Relaxed structures: Pm-3m KZnF3(100) on F-43m CdS(100)

2 cells of KZnF3(100) on 2 of CdS(100), with [01-1] along [001]; the film is strained by +2.7% and +2.7% in the plane and −1.7% along its normal. The learned potential PET-MAD placed the film on the substrate, for up to three pairs of terminations. DFT then relaxed up to 6 Å on each side of the interface, with the rest of the substrate held and the rest of the film rigid, and the same atoms of each slab alone.

The interface (16 Cd, 30 F, 10 K, 16 S and 10 Zn atoms), relaxed in r2SCAN+rVV10:
82
Lattice="4.1451 4.1451 0 -4.1451 4.1451 0 0 0 56" pbc="T T F"
Cd 0.002 8.282 7.54
S -1.817 4.143 7.741
S 1.823 4.144 7.744
Cd -2.072 2.071 9.234
Cd -2.072 6.214 9.231
S 0.001 2.061 10.716
S 0 6.23 10.716
Cd 0 0 12.166
Cd 0 4.145 12.166
S -2.072 4.145 13.632
S 2.072 4.145 13.632
Cd -2.072 2.072 15.097
Cd 2.073 2.073 15.097
S 0 2.072 16.563
S 0 6.218 16.563
Cd 0 0 18.028
Cd 0 4.145 18.028
S -2.072 4.145 19.494
S 2.072 4.145 19.494
Cd -2.072 2.072 20.959
Cd 2.072 2.072 20.959
S 0 2.072 22.425
S 0 6.218 22.425
Cd 0 0 23.89
Cd 0 4.145 23.89
S 2.069 4.135 25.301
S -2.066 4.142 25.392
Cd 2.002 2.151 26.818
Cd 1.993 6.129 26.803
S -0.039 1.919 28.259
S -0.031 6.341 28.265
Cd -0.943 4.125 29.055
Zn 0.309 1.875 30.617
F -1.826 5.681 30.623
Zn 0.34 6.316 30.627
F -1.791 2.523 30.656
F 0.548 4.149 30.741
F 0.01 8.241 30.975
F 0.29 2.106 32.61
F 0.271 6.121 32.624
K -1.765 4.12 32.75
K 2.276 4.11 32.72
F -1.802 2.033 34.615
Zn 0.268 2.037 34.593
F -3.873 4.114 34.605
F -1.803 6.193 34.623
Zn 0.268 6.189 34.598
F 0.261 4.112 34.652
F 0.27 2.04 36.578
K -1.802 4.113 36.578
K 2.343 4.113 36.578
F 0.27 6.185 36.578
F -1.802 2.04 38.562
Zn 0.27 2.04 38.562
F -3.875 4.113 38.562
F 0.27 4.113 38.562
F -1.802 6.185 38.562
Zn 0.27 6.185 38.562
F 0.27 2.04 40.545
K -1.802 4.113 40.545
K 2.343 4.113 40.545
F 0.27 6.185 40.545
F -1.802 2.04 42.528
Zn 0.27 2.04 42.528
F -3.875 4.113 42.528
F 0.27 4.113 42.528
F -1.802 6.185 42.528
Zn 0.27 6.185 42.528
F 0.27 2.039 44.507
K -1.805 4.108 44.459
K 2.34 4.108 44.459
F 0.27 6.184 44.507
F -1.807 2.038 46.446
F -3.877 4.112 46.446
F 0.267 4.112 46.446
F -1.807 6.183 46.446
Zn 0.266 2.039 46.503
Zn 0.266 6.184 46.503
K -1.804 4.11 48.244
K 2.341 4.11 48.244
F 0.266 2.04 48.455
F 0.266 6.185 48.455

The strained slab of Pm-3m KZnF3(100) alone (30 F, 10 K and 10 Zn atoms), relaxed in r2SCAN+rVV10:
50
Lattice="4.1451 4.1451 0 -4.1451 4.1451 0 0 0 32" pbc="T T F"
F -1.914 2.037 7.073
Zn 0.271 2.037 7.147
F 0.271 3.996 7.074
F -3.874 4.223 7.073
F -1.688 6.183 7.074
Zn 0.271 6.183 7.147
K -1.8 4.11 9.038
K 2.344 4.109 9.036
F 0.272 2.037 9.106
F 0.273 6.182 9.105
F -1.798 2.035 11.07
Zn 0.274 2.037 11.083
F -3.87 4.109 11.07
F 0.272 4.109 11.07
F -1.799 6.183 11.07
Zn 0.274 6.182 11.083
F 0.276 2.037 13.054
K -1.797 4.109 13.054
K 2.348 4.109 13.054
F 0.276 6.182 13.054
F -1.797 2.037 15.037
Zn 0.276 2.037 15.037
F -3.869 4.109 15.037
F 0.276 4.109 15.037
F -1.797 6.182 15.037
Zn 0.276 6.182 15.037
F 0.276 2.037 17.021
K -1.797 4.109 17.021
K 2.348 4.109 17.021
F 0.276 6.182 17.021
F -1.797 2.037 19.004
Zn 0.276 2.037 19.004
F -3.869 4.109 19.004
F 0.276 4.109 19.004
F -1.797 6.182 19.004
Zn 0.276 6.182 19.004
K -1.799 4.104 20.935
K 2.346 4.104 20.935
F 0.275 2.036 20.983
F 0.275 6.181 20.983
F -1.801 2.035 22.922
F -3.872 4.109 22.922
F 0.273 4.109 22.922
F -1.801 6.18 22.922
Zn 0.271 2.035 22.979
Zn 0.271 6.181 22.979
K -1.799 4.107 24.72
K 2.346 4.107 24.72
F 0.271 2.036 24.931
F 0.271 6.181 24.931

The interface (16 Cd, 30 F, 10 K, 16 S and 10 Zn atoms), relaxed in r2SCAN+rVV10:
82
Lattice="4.1451 4.1451 0 -4.1451 4.1451 0 0 0 56" pbc="T T F"
Cd 0.002 8.282 7.297
S -1.817 4.143 7.498
S 1.823 4.144 7.501
Cd -2.072 2.071 8.991
Cd -2.072 6.214 8.988
S 0.001 2.061 10.473
S 0 6.23 10.473
Cd 0 0 11.923
Cd 0 4.145 11.923
S -2.072 4.145 13.389
S 2.072 4.145 13.389
Cd -2.072 2.072 14.854
Cd 2.073 2.073 14.854
S 0 2.072 16.32
S 0 6.218 16.32
Cd 0 0 17.785
Cd 0 4.145 17.785
S -2.072 4.145 19.251
S 2.072 4.145 19.251
Cd -2.072 2.072 20.716
Cd 2.072 2.072 20.716
S 0 2.072 22.182
S 0 6.218 22.182
Cd 0 0 23.647
Cd 0 4.145 23.647
S -2.062 4.147 25.113
S 2.061 4.148 25.098
Cd 2.043 2.089 26.568
Cd 2.042 6.206 26.57
S -0.019 1.825 28.072
S -0.02 6.475 28.074
Cd -0.123 4.15 28.497
F -0.482 4.145 30.795
F 3.573 4.171 30.925
K 1.609 2.05 31.007
K 1.627 6.247 31.005
F -2.538 4.152 32.836
Zn -0.483 4.154 32.826
Zn 3.647 4.153 32.821
F -0.482 2.11 32.874
F 1.551 4.154 32.882
F -0.483 6.2 32.855
K 1.582 2.081 34.829
F -0.508 4.162 34.823
F 3.661 4.15 34.798
K 1.58 6.229 34.828
F -0.494 2.083 36.784
F -2.567 4.156 36.784
Zn -0.494 4.156 36.784
F 1.579 4.156 36.784
Zn 3.651 4.156 36.784
F -0.494 6.228 36.784
K 1.579 2.083 38.768
F -0.494 4.156 38.768
F 3.651 4.156 38.768
K 1.579 6.228 38.768
F -0.494 2.083 40.751
F -2.567 4.156 40.751
Zn -0.494 4.156 40.751
F 1.579 4.156 40.751
Zn 3.651 4.156 40.751
F -0.494 6.228 40.751
K 1.579 2.083 42.735
F -0.494 4.156 42.735
F 3.651 4.156 42.735
K 1.579 6.228 42.735
F -0.498 2.084 44.71
F -2.57 4.156 44.712
Zn -0.497 4.157 44.709
F 1.575 4.156 44.712
Zn 3.648 4.157 44.709
F -0.498 6.229 44.71
F -0.498 4.155 46.685
F 3.647 4.155 46.685
K 1.573 2.083 46.76
K 1.573 6.228 46.76
Zn -0.503 4.158 48.645
Zn 3.642 4.158 48.645
F -0.501 2.086 48.7
F -2.575 4.155 48.697
F 1.57 4.155 48.697
F -0.501 6.231 48.7

The strained slab of Pm-3m KZnF3(100) alone (30 F, 10 K and 10 Zn atoms), relaxed in r2SCAN+rVV10:
50
Lattice="4.1451 4.1451 0 -4.1451 4.1451 0 0 0 32" pbc="T T F"
F -0.497 4.159 7.08
F 3.648 4.159 7.08
K 1.576 2.084 7.29
K 1.576 6.229 7.29
Zn -0.497 4.158 9.031
Zn 3.648 4.158 9.031
F -0.496 2.087 9.086
F -2.568 4.156 9.086
F 1.577 4.156 9.086
F -0.497 6.232 9.086
F -0.494 4.157 11.025
F 3.651 4.157 11.025
K 1.579 2.085 11.074
K 1.579 6.23 11.074
F -0.493 2.087 13.005
F -2.566 4.16 13.005
Zn -0.493 4.16 13.005
F 1.58 4.16 13.005
Zn 3.652 4.16 13.005
F -0.493 6.232 13.005
K 1.58 2.087 14.988
F -0.493 4.16 14.988
F 3.652 4.16 14.988
K 1.58 6.232 14.988
F -0.493 2.087 16.971
F -2.566 4.16 16.971
Zn -0.493 4.16 16.971
F 1.58 4.16 16.971
Zn 3.652 4.16 16.971
F -0.493 6.232 16.971
K 1.58 2.087 18.955
F -0.493 4.16 18.955
F 3.652 4.16 18.955
K 1.58 6.232 18.955
F -0.497 2.088 20.93
F -2.569 4.159 20.932
Zn -0.496 4.161 20.929
F 1.576 4.159 20.932
Zn 3.649 4.161 20.929
F -0.497 6.233 20.93
F -0.497 4.158 22.905
F 3.648 4.158 22.905
K 1.574 2.087 22.98
K 1.574 6.232 22.98
F -0.5 2.09 24.92
F -2.574 4.159 24.918
Zn -0.502 4.162 24.866
F 1.571 4.159 24.918
Zn 3.643 4.162 24.866
F -0.5 6.235 24.92

The interface (16 Cd, 30 F, 10 K, 16 S and 10 Zn atoms), relaxed in r2SCAN+rVV10:
82
Lattice="4.1451 4.1451 0 -4.1451 4.1451 0 0 0 57.6" pbc="T T F"
S 1.972 4.136 7.02
Cd 2.097 2.537 8.779
Cd 2.101 5.748 8.767
S 0.008 2.068 10.182
S 0.016 6.221 10.179
Cd -4.126 4.144 11.656
Cd -0.021 4.146 11.65
S -2.072 4.145 13.108
S 2.072 4.145 13.108
Cd -2.072 2.072 14.574
Cd 2.073 2.073 14.574
S 0 2.072 16.04
S 0 6.218 16.04
Cd 0 0 17.505
Cd 0 4.145 17.505
S -2.072 4.145 18.971
S 2.072 4.145 18.971
Cd -2.072 2.072 20.436
Cd 2.072 2.072 20.436
S 0 2.072 21.902
S 0 6.218 21.902
Cd 0 0 23.367
Cd 0 4.145 23.367
S -2.072 4.145 24.833
S 2.072 4.145 24.833
Cd 2.062 2.085 26.335
Cd 2.044 6.213 26.27
S -0.065 2.236 27.748
S 0.026 6.339 27.776
Cd 0.058 0.146 29.173
Cd -0.131 4.265 29.26
F 2.053 4.017 29.796
S -2.138 4.968 30.616
Zn 2.03 3.219 31.645
F 0.043 3.115 31.677
Zn -2.146 3.059 31.774
F -0.142 7.221 31.777
F 2.025 5.318 32.078
K -0.039 1.131 33.723
F 1.987 3.017 33.668
F -2.108 3.42 33.718
K -0.073 5.264 33.73
F 2.011 5.302 35.606
Zn -2.134 3.24 35.68
F -0.059 3.234 35.679
Zn 2.01 3.219 35.651
F -0.065 7.379 35.659
F -2.135 5.307 35.755
K -0.063 1.164 37.644
F -2.135 3.237 37.644
F 2.01 3.237 37.644
K -0.063 5.309 37.644
Zn -2.135 3.237 39.627
F -0.063 3.237 39.627
Zn 2.01 3.237 39.627
F -2.135 5.309 39.627
F 2.01 5.309 39.627
F -0.063 7.382 39.627
K -0.063 1.164 41.61
F -2.135 3.237 41.61
F 2.01 3.237 41.61
K -0.063 5.309 41.61
Zn -2.135 3.237 43.594
F -0.063 3.237 43.594
Zn 2.01 3.237 43.594
F -2.135 5.309 43.594
F 2.01 5.309 43.594
F -0.063 7.382 43.594
K -0.065 1.16 45.525
K -0.065 5.305 45.525
F -2.136 3.236 45.573
F 2.01 3.236 45.573
F -0.067 3.235 47.511
F -2.138 5.309 47.511
F 2.007 5.309 47.511
F -0.067 7.38 47.511
Zn -2.14 3.236 47.569
Zn 2.005 3.236 47.569
K -0.065 1.162 49.31
K -0.065 5.307 49.31
F -2.14 3.236 49.52
F 2.005 3.236 49.52
